Relaxed structures from a DFT study of one Pt atom on free-standing monolayer 1H-WSe2 with two neighbouring Se vacancies in the upper face

They can include metastable forms and reference structures, such as a clean host or a free molecule. Learned potentials proposed many of the starting structures, and made any amorphous part.

A slab (PtSe52W27), relaxed in r2SCAN+rVV10:
80
Lattice="14.8463 8.5715 0 -14.8463 8.5715 0 0 0 17" pbc="T T F"
Se 0.849 15.68 6.674
Se -0.824 1.398 6.882
Se -2.469 4.275 6.94
Se 0.851 4.285 6.918
Se -10.722 7.157 6.92
Se -12.351 9.967 6.898
Se 10.729 10.006 6.936
Se -0.789 12.842 6.915
Se 2.475 12.836 6.907
Se -2.437 15.71 6.877
Se -5.759 4.281 6.985
Se 4.144 4.259 6.992
Se -7.415 7.145 6.986
Se -4.114 7.141 6.993
Se -0.812 7.135 6.982
Se 2.498 7.13 6.985
Se 5.796 7.126 7.001
Se 9.107 7.14 6.992
Se -9.061 9.999 6.989
Se -5.76 9.996 7.005
Se -2.458 9.994 6.984
Se 0.841 9.982 6.968
Se 4.141 9.984 6.981
Se 7.44 9.985 6.987
Se -7.404 12.849 7.003
Se -4.103 12.848 6.974
Se 5.797 12.843 6.957
W -0.668 16.566 8.44
W 0.83 2.346 8.533
W -12.51 7.998 8.496
W 0.854 13.936 8.49
W -2.459 2.353 8.579
W -7.422 5.234 8.641
W -4.098 5.224 8.643
W -0.804 5.196 8.617
W 2.478 5.21 8.636
W -9.091 8.092 8.634
W 0.844 8.085 8.643
W 10.809 8.115 8.614
W -10.742 10.904 8.637
W 9.099 10.939 8.642
W -0.791 10.962 8.627
W 2.477 10.96 8.622
W 5.785 10.951 8.642
W -2.41 13.835 8.586
W 4.109 13.815 8.577
W 5.787 5.22 8.666
W -5.766 8.085 8.663
W -2.458 8.091 8.653
W 4.14 8.086 8.657
W 7.452 8.088 8.659
W -7.417 10.943 8.667
W -4.094 10.957 8.655
W -5.734 13.805 8.654
Se -10.853 7.137 10.227
Se -12.517 9.849 10.23
Se -0.726 12.961 10.226
Se 2.426 12.951 10.226
Se -2.259 15.78 10.227
Pt -0.747 1.235 10.26
Se -2.426 4.222 10.281
Se 0.817 4.195 10.263
Se 4.111 4.239 10.309
Se -5.761 4.278 10.303
Se -7.446 7.134 10.311
Se -4.104 7.126 10.319
Se -0.804 7.107 10.297
Se 2.483 7.116 10.31
Se 5.795 7.134 10.325
Se 9.154 7.154 10.296
Se -9.096 9.976 10.316
Se -5.751 9.998 10.324
Se -2.433 10.014 10.311
Se 0.844 10.007 10.301
Se 4.123 10.016 10.305
Se 7.444 10.001 10.312
Se 10.799 9.989 10.289
Se -7.393 12.854 10.326
Se -4.043 12.889 10.293
Se 5.743 12.874 10.283

A slab (PtSe52W27), relaxed in r2SCAN+rVV10:
80
Lattice="14.8463 8.5715 0 -14.8463 8.5715 0 0 0 17" pbc="T T F"
Pt -12.264 8.131 6.112
Se 0.642 15.622 7.103
Se -0.886 1.429 7.172
Se 2.426 1.631 7.289
Se -10.534 7.035 7.327
Se 0.805 4.319 7.424
Se 12.358 7.16 7.38
Se 2.456 12.82 7.416
Se -5.771 4.282 7.522
Se -2.504 4.288 7.453
Se 4.14 4.293 7.533
Se 2.481 7.138 7.533
Se 9.082 7.146 7.541
Se -7.387 7.151 7.522
Se -4.125 7.155 7.542
Se -0.836 7.169 7.511
Se -9.083 10.021 7.507
Se -2.483 10.009 7.542
Se 0.818 9.986 7.516
Se 4.134 9.976 7.535
Se 7.44 9.979 7.544
Se 10.722 10.021 7.464
Se -0.817 12.834 7.456
Se 5.815 12.802 7.489
Se -4.118 12.868 7.533
Se 7.429 4.294 7.565
Se 5.785 7.135 7.568
Se -5.774 10.014 7.563
W -12.55 8.024 8.841
W 14.125 8.166 8.849
W 0.648 2.293 8.939
W -2.35 2.323 9.021
W 0.843 13.947 8.992
W -0.836 5.213 9.118
W -9.095 8.108 9.136
W 10.807 8.129 9.132
W -10.79 10.911 9.14
W 4.1 13.784 9.071
W -2.405 13.876 9.119
W -7.428 5.236 9.176
W -4.117 5.223 9.178
W 2.449 5.2 9.163
W 5.767 5.227 9.227
W -5.772 8.096 9.215
W -2.471 8.1 9.204
W 0.821 8.087 9.189
W 4.119 8.084 9.216
W 7.449 8.093 9.223
W 5.784 10.943 9.196
W -7.447 10.951 9.211
W -4.11 10.977 9.215
W -0.81 10.972 9.177
W 2.461 10.965 9.157
W 9.104 10.953 9.185
W -5.745 13.824 9.215
Se -10.94 7.173 10.626
Se -12.686 9.784 10.614
Se 0.749 4.111 10.732
Se 12.664 7.312 10.699
Se 2.415 12.973 10.737
Se -2.413 4.175 10.769
Se 4.063 4.218 10.841
Se -5.768 4.284 10.848
Se -7.478 7.146 10.84
Se -0.822 7.092 10.836
Se 9.173 7.179 10.85
Se -9.162 9.973 10.832
Se 0.831 10.016 10.844
Se 10.885 10.013 10.778
Se -4.034 12.926 10.843
Se 5.722 12.887 10.814
Se -0.727 12.996 10.756
Se -4.113 7.12 10.867
Se 2.45 7.096 10.855
Se 5.778 7.139 10.888
Se -5.778 10.012 10.876
Se -2.449 10.026 10.866
Se 4.104 10.023 10.854
Se 7.456 10.01 10.87
Se -7.412 12.857 10.882

A slab (PtSe52W27), relaxed in r2SCAN+rVV10:
80
Lattice="14.8463 8.5715 0 -14.8463 8.5715 0 0 0 17" pbc="T T F"
Pt 13.91 8.033 6.064
Se -0.841 1.63 7.132
Se 0.989 15.603 7.132
Se 12.153 7.018 7.278
Se 2.48 1.433 7.44
Se -2.51 4.31 7.486
Se 0.857 4.298 7.488
Se -10.697 7.167 7.488
Se 10.714 10.034 7.46
Se -0.801 12.835 7.46
Se 2.476 12.817 7.487
Se -5.787 4.297 7.56
Se 4.129 4.269 7.6
Se 7.408 4.278 7.614
Se 2.484 7.136 7.588
Se 5.765 7.127 7.616
Se 9.029 7.14 7.558
Se -7.426 7.157 7.588
Se -4.139 7.161 7.585
Se -0.828 7.163 7.551
Se -9.087 10.016 7.6
Se -5.793 10.003 7.616
Se -2.485 10.003 7.578
Se 0.827 9.985 7.56
Se 4.131 9.981 7.585
Se 7.418 9.992 7.578
Se -4.15 12.823 7.558
Se 5.787 12.847 7.551
W 14.142 8.167 8.741
W -2.355 2.321 9.028
W 0.696 2.272 9.007
W -12.532 8.04 9.007
W 0.831 13.946 9.028
W 10.784 8.137 9.111
W -2.409 13.845 9.111
W 4.048 2.339 9.23
W -7.434 5.24 9.235
W -4.122 5.227 9.216
W -0.824 5.206 9.155
W 2.459 5.208 9.232
W 9.089 5.249 9.239
W -9.108 8.1 9.232
W -2.47 8.095 9.241
W 0.819 8.088 9.235
W -0.809 10.981 9.203
W 2.464 10.962 9.216
W 5.774 10.959 9.241
W 9.104 10.955 9.203
W 4.095 13.829 9.155
W 5.761 5.223 9.283
W -5.783 8.093 9.27
W 4.116 8.09 9.27
W 7.432 8.098 9.257
W -7.444 10.952 9.283
W -4.119 10.961 9.257
Se 12.697 7.332 10.596
Se 2.171 1.255 10.756
Se 0.752 4.117 10.783
Se -2.413 4.163 10.789
Se -10.906 7.167 10.783
Se 10.891 9.996 10.779
Se -0.746 13.007 10.779
Se 2.397 12.974 10.789
Se 4.068 4.232 10.918
Se -5.761 4.272 10.887
Se 7.443 4.299 10.935
Se -7.466 7.138 10.913
Se -4.109 7.118 10.909
Se -0.824 7.084 10.874
Se 2.447 7.111 10.913
Se 5.78 7.145 10.936
Se 9.181 7.189 10.86
Se -9.149 9.981 10.918
Se -5.77 10.007 10.936
Se -2.442 10.025 10.899
Se 0.818 10.021 10.887
Se 4.108 10.029 10.909
Se 7.46 10.018 10.899
Se -4.032 12.931 10.86
Se 5.721 12.89 10.874

A slab (PtSe52W27), relaxed in r2SCAN+rVV10:
80
Lattice="14.8463 8.5715 0 -14.8463 8.5715 0 0 0 17" pbc="T T F"
Pt 0.967 0.578 5.889
Se -0.856 1.403 7.404
Se 0.787 15.705 7.404
Se 2.438 1.408 7.629
Se 12.394 7.158 7.608
Se -5.789 4.291 7.743
Se -2.506 4.279 7.678
Se 0.832 4.254 7.669
Se -0.833 7.15 7.729
Se -10.747 7.167 7.669
Se 0.82 9.987 7.743
Se 10.726 10.023 7.692
Se 2.45 12.837 7.678
Se 5.774 12.849 7.729
Se -0.804 12.853 7.692
Se 4.129 4.264 7.777
Se 7.426 4.289 7.796
Se 2.479 7.119 7.76
Se 5.782 7.129 7.788
Se 9.09 7.15 7.761
Se -7.443 7.161 7.76
Se -4.142 7.157 7.757
Se -9.091 10.018 7.777
Se -5.783 10.017 7.788
Se -2.481 10.01 7.76
Se 4.125 9.98 7.757
Se 7.426 9.992 7.76
Se -4.111 12.872 7.761
W 14.129 8.16 9.111
W 0.661 2.264 9.224
W -12.556 8.014 9.224
W -2.371 2.332 9.267
W -0.831 5.194 9.341
W 4.081 13.829 9.341
W 0.833 13.928 9.267
W 4.07 2.352 9.424
W -7.442 5.243 9.408
W -4.126 5.226 9.395
W 2.448 5.187 9.404
W 9.101 5.257 9.436
W -9.131 8.101 9.404
W -5.789 8.099 9.436
W -2.475 8.094 9.415
W 0.818 8.08 9.408
W 4.118 8.083 9.436
W 7.447 8.1 9.436
W 10.819 8.128 9.354
W -4.11 10.974 9.436
W -0.812 10.972 9.402
W 2.462 10.96 9.395
W 5.77 10.955 9.415
W 9.094 10.957 9.402
W -2.399 13.88 9.354
W 5.764 5.226 9.455
W -7.44 10.953 9.455
Se 2.19 1.266 10.942
Se 12.652 7.307 10.946
Se 0.743 4.119 10.98
Se -2.428 4.187 10.994
Se -0.828 7.084 11.049
Se -10.908 7.158 10.98
Se 10.863 10.014 11.004
Se 5.719 12.887 11.049
Se -0.744 12.976 11.004
Se 2.411 12.95 10.994
Se 4.073 4.242 11.098
Se -5.773 4.286 11.068
Se 7.44 4.297 11.111
Se -7.476 7.145 11.078
Se -4.12 7.123 11.08
Se 2.448 7.099 11.078
Se 5.782 7.147 11.105
Se 9.171 7.187 11.066
Se -9.138 9.981 11.098
Se -5.768 10.008 11.105
Se -2.45 10.015 11.083
Se 0.824 10.004 11.068
Se 4.107 10.017 11.08
Se 7.446 10.016 11.083
Se -4.038 12.923 11.065

A slab (PtSe52W27), relaxed in r2SCAN+rVV10:
80
Lattice="14.8463 8.5715 0 -14.8463 8.5715 0 0 0 17" pbc="T T F"
Se -0.845 1.448 6.674
Se 2.454 1.444 6.897
Se -2.495 4.278 6.907
Se 0.836 4.26 6.92
Se -10.712 7.147 6.918
Se 12.387 7.159 6.878
Se 10.725 10.019 6.915
Se -0.82 12.84 6.935
Se 2.466 12.847 6.939
Se 0.796 15.71 6.884
Se -5.783 4.289 6.968
Se 4.128 4.277 6.989
Se 7.424 4.288 7.003
Se -4.132 7.146 6.982
Se 2.478 7.13 6.985
Se 5.775 7.137 7.005
Se 9.074 7.146 6.973
Se -7.424 7.15 6.985
Se -0.827 7.151 6.957
Se -9.088 10.011 6.993
Se -5.779 10.009 7.002
Se -2.481 10.002 6.987
Se 0.825 9.996 6.986
Se 4.126 9.99 6.993
Se 7.425 9.998 6.984
Se -4.111 12.87 6.993
Se 5.771 12.853 6.983
W 14.01 8.264 8.442
W -2.352 2.324 8.49
W 0.67 2.291 8.496
W -12.401 8.098 8.534
W 4.069 2.369 8.637
W -7.424 5.24 8.643
W -4.118 5.217 8.622
W -0.83 5.202 8.577
W 2.461 5.205 8.634
W -9.097 8.093 8.636
W -2.472 8.087 8.642
W 0.82 8.079 8.641
W 10.775 8.119 8.586
W -0.826 10.963 8.642
W 2.474 10.963 8.643
W 9.096 10.959 8.626
W 0.807 13.815 8.577
W 4.096 13.83 8.616
W -2.415 13.855 8.614
W 5.767 5.229 8.667
W 9.086 5.256 8.654
W -5.776 8.095 8.658
W 4.117 8.087 8.662
W 7.441 8.1 8.655
W 5.776 10.949 8.653
W -7.434 10.954 8.667
W -4.118 10.961 8.659
Se 2.269 1.36 10.23
Se -2.419 4.178 10.227
Se 0.752 4.156 10.227
Se 12.534 7.279 10.229
Se 10.86 10.014 10.226
Se -5.76 4.28 10.301
Se 4.09 4.258 10.316
Se 7.434 4.294 10.326
Se -7.444 7.145 10.311
Se -4.112 7.115 10.305
Se -0.827 7.088 10.283
Se 2.454 7.108 10.311
Se 5.782 7.144 10.323
Se -10.807 7.163 10.263
Se 9.138 7.178 10.294
Se -9.122 9.993 10.308
Se -5.772 10.004 10.326
Se -2.465 9.998 10.313
Se 0.822 9.995 10.303
Se 4.118 10.006 10.319
Se 7.455 10.01 10.311
Se -4.076 12.903 10.296
Se -0.798 12.91 10.289
Se 2.441 12.911 10.281
Se 5.75 12.875 10.296
Pt 0.696 15.854 10.259

A slab (PtSe52W27), relaxed in r2SCAN+rVV10:
80
Lattice="14.8463 8.5715 0 -14.8463 8.5715 0 0 0 17" pbc="T T F"
Se 1.273 15.421 6.368
Se 2.596 12.689 6.949
Se -2.491 4.408 6.994
Se -10.56 7.123 6.961
Se 12.234 7.11 7.012
Se -12.409 9.965 7.035
Se -0.819 12.866 7.041
Se -0.895 1.444 7.053
Se -5.754 4.288 7.115
Se 0.825 4.278 7.09
Se -7.371 7.158 7.111
Se -4.118 7.21 7.124
Se -0.812 7.167 7.135
Se 4.167 9.922 7.13
Se -9.073 10.021 7.132
Se -2.464 10.033 7.139
Se 0.836 9.976 7.11
Se 10.643 9.983 7.067
Se 5.871 12.789 7.051
Se 4.11 4.253 7.172
Se 7.425 4.286 7.192
Se 2.484 7.11 7.162
Se 5.779 7.1 7.185
Se 9.066 7.133 7.169
Se -5.772 10.033 7.168
Se 7.444 9.969 7.153
Se -4.121 12.867 7.159
Pt -0.413 16.25 7.948
W 1.057 13.919 8.446
W -12.408 7.84 8.453
W -2.579 2.488 8.631
W 4.181 13.767 8.627
W 0.744 2.324 8.706
W -0.835 5.215 8.75
W -9.059 8.088 8.747
W 2.504 10.922 8.749
W -7.407 5.237 8.762
W 2.44 5.193 8.814
W -4.119 5.286 8.758
W -5.763 8.114 8.811
W -2.462 8.125 8.803
W 0.839 8.098 8.806
W 4.128 8.061 8.835
W 7.428 8.083 8.841
W 10.707 8.123 8.838
W -10.783 10.871 8.776
W -7.439 10.945 8.836
W 5.794 10.935 8.787
W -4.101 10.975 8.824
W -0.776 10.994 8.756
W 9.099 10.96 8.799
W -5.754 13.819 8.848
W -2.435 13.887 8.754
W 5.758 5.203 8.855
W 13.525 9.112 9.58
Se -10.842 7.084 10.28
Se -12.581 9.699 10.289
Se 2.483 12.959 10.289
Se -0.617 13.068 10.268
Se 0.748 4.155 10.429
Se -5.758 4.319 10.438
Se -2.474 4.274 10.399
Se -7.445 7.136 10.443
Se -0.818 7.12 10.443
Se 0.845 10.039 10.446
Se 5.758 12.876 10.399
Se 4.062 4.191 10.477
Se 2.453 7.105 10.486
Se 5.767 7.119 10.513
Se -4.108 7.163 10.467
Se 9.074 7.156 10.511
Se -9.137 9.95 10.46
Se -5.763 10.01 10.489
Se 4.128 10.009 10.46
Se 7.443 10.018 10.478
Se 10.822 10.039 10.494
Se -2.409 10.055 10.462
Se -7.418 12.841 10.511
Se -4.038 12.894 10.466
Se 12.33 7.161 10.632

A slab (PtSe52W27), relaxed in r2SCAN+rVV10:
80
Lattice="14.8463 8.5715 0 -14.8463 8.5715 0 0 0 17" pbc="T T F"
Se 2.678 2.177 6.476
Se 0.564 15.24 6.509
Se -0.993 1.497 6.598
Pt -13.484 8.887 6.624
Se -2.568 15.657 6.85
Se 0.788 4.545 6.866
Se -2.533 4.337 6.988
Se -10.718 7.044 6.993
Se 10.69 10.029 7.016
Se -5.788 4.287 7.112
Se 4.222 4.463 7.094
Se -7.423 7.135 7.117
Se 9.066 7.138 7.134
Se -4.144 7.168 7.135
Se -0.851 7.233 7.108
Se 2.499 7.218 7.14
Se -9.047 10.014 7.063
Se -0.849 12.721 7.07
Se 2.499 12.73 7.07
Se -4.129 12.84 7.135
Se 5.812 12.793 7.108
Se 7.444 4.302 7.169
Se 5.809 7.176 7.193
Se -5.773 10.01 7.161
Se -2.5 9.995 7.165
Se 0.824 9.982 7.16
Se 4.148 9.973 7.179
Se 7.435 9.984 7.158
W 0.737 2.48 8.223
W -0.771 16.619 8.223
W -2.357 2.352 8.52
W -12.594 7.628 8.55
W 4.104 2.439 8.616
W 0.841 13.839 8.602
W -0.847 5.245 8.655
W 2.445 5.252 8.707
W -9.15 8.089 8.701
W 10.832 8.117 8.671
W 4.138 13.761 8.721
W -2.398 13.864 8.69
W -7.434 5.224 8.785
W -4.123 5.228 8.754
W 5.804 5.269 8.843
W -5.792 8.094 8.808
W -2.495 8.097 8.819
W 0.818 8.093 8.813
W 7.471 8.105 8.843
W -7.447 10.947 8.802
W -0.829 10.925 8.822
W 2.475 10.921 8.822
W 5.798 10.939 8.831
W -4.121 10.965 8.833
W 9.114 10.956 8.772
W -5.736 13.824 8.816
W 4.142 8.094 8.856
Se -12.69 9.791 9.911
Se 0.752 4.073 10.2
Se -2.111 15.911 10.202
Se -2.394 4.16 10.305
Se -10.887 7.132 10.337
Se 10.939 10.009 10.315
Se 4.052 4.231 10.392
Se -5.75 4.282 10.441
Se -0.835 7.064 10.431
Se -7.512 7.162 10.417
Se 9.225 7.19 10.435
Se -9.218 9.993 10.37
Se -4.019 12.935 10.439
Se 2.422 12.934 10.384
Se -0.748 12.974 10.376
Se -4.138 7.104 10.464
Se 2.45 7.079 10.463
Se 5.811 7.15 10.524
Se -5.801 10 10.481
Se -2.481 10.001 10.503
Se 0.819 9.986 10.5
Se 4.133 10.009 10.512
Se 7.497 10.016 10.488
Se -7.396 12.849 10.488
Se 5.758 12.869 10.458

A slab (PtSe52W27), relaxed in r2SCAN+rVV10:
80
Lattice="14.8463 8.5715 0 -14.8463 8.5715 0 0 0 17" pbc="T T F"
Se -0.859 1.963 6.368
Se -2.565 4.474 6.95
Se 2.421 1.412 7.036
Se 0.883 4.435 6.962
Se 10.727 10 7.041
Se 2.565 12.78 6.995
Se -2.579 15.609 7.011
Se -5.796 4.307 7.111
Se 4.137 4.273 7.134
Se -10.735 7.146 7.091
Se -4.176 7.218 7.131
Se 2.508 7.178 7.112
Se -0.841 7.26 7.052
Se 0.831 10.014 7.116
Se 4.179 9.971 7.125
Se 7.451 9.992 7.14
Se -0.885 12.795 7.068
Se 5.795 12.856 7.136
Se 0.796 15.647 7.056
Se 7.419 4.286 7.193
Se 5.797 7.126 7.169
Se 9.076 7.14 7.159
Se -7.453 7.166 7.163
Se -9.114 10.003 7.174
Se -5.814 10.025 7.187
Se -2.497 10.032 7.154
Se -4.142 12.855 7.17
Pt 13.855 8.661 7.947
W -2.269 2.526 8.446
W 0.581 2.475 8.453
W -0.839 5.307 8.628
W 0.858 13.665 8.632
W -4.141 5.278 8.75
W 2.47 5.252 8.748
W -12.468 8.054 8.707
W 4.018 2.368 8.778
W -7.42 5.248 8.806
W 5.754 5.228 8.837
W 9.085 5.25 8.848
W -9.135 8.088 8.815
W -5.807 8.115 8.836
W -2.485 8.12 8.788
W 0.826 8.108 8.763
W 4.14 8.094 8.812
W 7.449 8.103 8.825
W 10.804 8.089 8.753
W 2.513 10.931 8.76
W 5.8 10.946 8.804
W -4.138 10.961 8.842
W -0.812 10.969 8.799
W 9.127 10.973 8.757
W -2.464 13.781 8.838
W 4.092 13.811 8.751
W -7.467 10.955 8.856
W -0.199 15.729 9.578
Se 2.103 1.397 10.292
Se -2.388 4.241 10.289
Se 0.709 4.21 10.28
Se 11.003 10.073 10.268
Se -5.735 4.282 10.446
Se -10.88 7.141 10.429
Se -0.822 7.118 10.4
Se 2.452 7.126 10.444
Se 0.855 9.996 10.439
Se 2.458 12.862 10.4
Se 5.751 12.873 10.444
Se 4.043 4.254 10.461
Se 7.406 4.297 10.512
Se -7.473 7.143 10.487
Se -4.12 7.141 10.461
Se 5.782 7.146 10.49
Se 9.143 7.198 10.466
Se -9.191 9.993 10.478
Se -5.803 10.005 10.514
Se -2.455 10.006 10.479
Se 4.144 10.003 10.468
Se 7.498 10.028 10.462
Se -4.118 12.851 10.512
Se -0.748 12.922 10.495
Se -2.485 15.668 10.632

A slab (PtSe52W27), relaxed in r2SCAN+rVV10:
80
Lattice="14.8463 8.5715 0 -14.8463 8.5715 0 0 0 17" pbc="T T F"
Pt -0.901 1.467 5.634
Se 0.805 15.69 7.696
Se -0.866 1.405 7.833
Se 2.448 1.417 7.907
Se -2.497 4.276 7.937
Se 0.837 4.258 7.936
Se -10.736 7.166 7.931
Se 10.726 10.024 7.947
Se 2.454 12.846 7.935
Se -0.804 12.86 7.949
Se -2.439 15.733 7.878
Se -5.779 4.288 8.005
Se 4.122 4.258 8.037
Se 7.424 4.289 8.047
Se -0.828 7.147 7.993
Se 2.481 7.126 8.017
Se 5.781 7.128 8.043
Se -7.433 7.158 8.014
Se -4.134 7.154 8.016
Se 9.094 7.15 8.019
Se -9.095 10.017 8.031
Se -5.782 10.015 8.043
Se -2.477 10.012 8.015
Se 0.822 9.993 7.999
Se 4.126 9.986 8.015
Se 7.429 9.992 8.017
Se 5.781 12.85 7.986
Se -4.112 12.871 8.015
W -0.697 16.668 9.411
W -2.402 2.348 9.544
W 0.718 2.285 9.513
W -12.541 8.022 9.49
W 0.836 13.95 9.521
W -0.826 5.191 9.609
W 10.818 8.131 9.617
W 4.09 13.83 9.599
W -2.407 13.876 9.616
W -7.435 5.243 9.666
W -4.114 5.226 9.658
W 2.45 5.201 9.667
W 5.765 5.223 9.709
W 9.1 5.253 9.691
W -9.116 8.1 9.66
W -5.784 8.097 9.692
W -2.472 8.097 9.673
W 0.824 8.087 9.667
W 4.12 8.088 9.692
W 7.445 8.098 9.692
W -10.798 10.902 9.675
W -7.442 10.955 9.708
W -4.109 10.974 9.69
W -0.808 10.977 9.658
W 2.461 10.968 9.652
W 5.773 10.958 9.672
W 9.097 10.951 9.664
Se -10.889 7.158 11.237
Se -12.644 9.824 11.24
Se -2.217 15.857 11.224
Se 0.759 4.143 11.258
Se -2.424 4.201 11.272
Se 4.074 4.235 11.347
Se -5.768 4.285 11.326
Se -7.466 7.144 11.337
Se -4.115 7.127 11.338
Se -0.822 7.091 11.307
Se 2.454 7.111 11.339
Se 9.166 7.182 11.321
Se -9.137 9.98 11.348
Se -2.448 10.02 11.338
Se 0.826 10.011 11.326
Se 4.108 10.023 11.335
Se 7.443 10.014 11.34
Se 10.849 10.008 11.28
Se -4.045 12.917 11.323
Se 5.726 12.887 11.307
Se -0.741 12.983 11.26
Se 2.414 12.962 11.251
Se 7.438 4.295 11.366
Se 5.781 7.144 11.36
Se -5.768 10.009 11.358

A slab (PtSe52W27), relaxed in r2SCAN+rVV10:
80
Lattice="14.8463 8.5715 0 -14.8463 8.5715 0 0 0 17" pbc="T T F"
Se -12.101 10.002 6.623
Se 12.22 7.066 6.771
Se -8.839 10.017 6.798
Se 0.904 15.75 6.798
Se -0.9 1.448 6.885
Se 7.485 4.32 6.941
Se 4.241 4.409 6.885
Se -10.66 7.158 6.88
Se 9.014 7.161 6.937
Se 10.609 10.013 6.861
Se -4.103 12.825 6.949
Se -5.758 4.328 6.998
Se -2.463 4.356 6.952
Se 0.859 4.384 6.97
Se -7.34 7.158 6.97
Se -4.055 7.168 7.024
Se -0.768 7.167 7.037
Se 2.515 7.25 6.991
Se 5.777 7.226 6.983
Se -5.654 10.002 6.976
Se -2.391 10.013 7.035
Se 4.124 10.083 7.04
Se 7.379 10.062 6.99
Se -0.764 12.892 6.996
Se 2.471 12.922 7.029
Se 5.78 12.911 7.007
Se 0.867 10.046 7.057
W -0.917 16.559 8.337
Pt 1.839 2.671 8.45
W -12.309 8.286 8.396
W -10.469 10.936 8.411
W -2.575 2.375 8.506
W 10.697 8.117 8.536
W 2.561 5.341 8.615
W 5.841 5.287 8.607
W 7.42 8.148 8.644
W -9.032 8.175 8.555
W -7.33 10.968 8.6
W 9.054 10.975 8.63
W -5.734 13.827 8.608
W -2.478 13.829 8.584
W 4.13 13.916 8.646
W 0.833 13.992 8.628
W -4.091 5.247 8.667
W -0.813 5.223 8.663
W -7.405 5.283 8.659
W -5.717 8.125 8.663
W -2.412 8.11 8.707
W 0.876 8.121 8.711
W 4.146 8.161 8.688
W -4.064 10.973 8.668
W -0.776 11.014 8.702
W 2.492 11.035 8.717
W 5.776 11.025 8.692
W -0.256 1.631 9.261
Se 4.198 4.224 10.194
Se 12.395 7.225 10.167
Se -10.781 7.372 10.193
Se -9.028 10.041 10.234
Se 10.756 9.982 10.247
Se 0.833 16.237 10.203
Se 0.913 4.134 10.272
Se -2.431 4.196 10.306
Se -5.76 4.302 10.318
Se -4.088 7.147 10.347
Se -7.43 7.21 10.287
Se 5.809 7.161 10.318
Se 9.106 7.175 10.259
Se -5.725 10.032 10.321
Se 7.437 10.041 10.331
Se -7.369 12.882 10.272
Se -4.086 12.907 10.298
Se -0.799 13 10.3
Se 2.458 13.027 10.325
Se 5.766 12.964 10.336
Se -0.769 7.108 10.362
Se 2.535 7.158 10.359
Se -2.422 10.038 10.359
Se 0.856 10.053 10.377
Se 4.146 10.07 10.37

A slab (PtSe52W27), relaxed in r2SCAN+rVV10:
80
Lattice="14.8463 8.5715 0 -14.8463 8.5715 0 0 0 17" pbc="T T F"
Se -0.834 1.48 6.673
Se 2.481 1.499 6.883
Se -2.473 4.318 6.915
Se 0.835 4.309 6.878
Se 4.158 4.333 6.936
Se -10.704 7.175 6.918
Se 12.416 7.19 6.92
Se -9.051 10.056 6.94
Se 10.736 10.065 6.907
Se 0.818 15.768 6.898
Se -5.765 4.336 6.968
Se 7.444 4.331 6.986
Se -7.404 7.191 6.983
Se -4.105 7.187 6.984
Se -0.811 7.184 6.974
Se 2.487 7.169 6.994
Se 5.785 7.191 6.987
Se 9.081 7.185 6.957
Se -5.748 10.048 6.993
Se -2.452 10.046 7.005
Se 0.84 10.042 7.003
Se 4.13 10.044 7.002
Se 7.433 10.049 6.982
Se -4.095 12.904 6.986
Se -0.799 12.902 6.989
Se 2.474 12.908 6.993
Se 5.783 12.898 6.986
W 0.691 2.349 8.441
W -2.347 2.348 8.489
W -12.372 8.163 8.534
W 14.038 8.318 8.496
W 4.126 2.437 8.579
W -0.802 5.225 8.586
W 2.481 5.207 8.614
W -7.409 5.281 8.644
W -4.101 5.259 8.626
W 5.78 5.278 8.643
W 9.101 5.295 8.641
W 7.448 8.141 8.642
W -9.087 8.154 8.617
W 10.767 8.162 8.577
W -7.416 10.992 8.644
W 9.111 11.002 8.622
W -2.437 13.882 8.635
W 0.825 13.907 8.638
W 4.131 13.875 8.636
W -5.753 8.138 8.653
W -2.454 8.122 8.655
W 0.833 8.119 8.654
W 4.136 8.129 8.659
W -4.104 11.007 8.663
W -0.803 11.006 8.667
W 2.484 11.005 8.667
W 5.789 10.999 8.658
Se 0.805 4.12 10.228
Se -2.401 4.204 10.226
Se 12.464 7.315 10.227
Se 10.861 10.05 10.227
Se 0.798 15.97 10.23
Pt 2.302 1.514 10.259
Se -5.744 4.321 10.301
Se 4.109 4.28 10.29
Se 7.443 4.334 10.303
Se -0.806 7.112 10.294
Se 2.476 7.122 10.296
Se -10.765 7.25 10.264
Se -7.433 7.198 10.296
Se -4.1 7.154 10.312
Se 5.797 7.18 10.313
Se 9.135 7.216 10.283
Se -9.119 10.046 10.282
Se -5.765 10.046 10.319
Se -2.455 10.036 10.324
Se 0.839 10.031 10.327
Se 4.138 10.041 10.326
Se 7.47 10.048 10.305
Se -4.088 12.937 10.311
Se -0.801 12.945 10.317
Se 2.473 12.947 10.309
Se 5.779 12.918 10.311
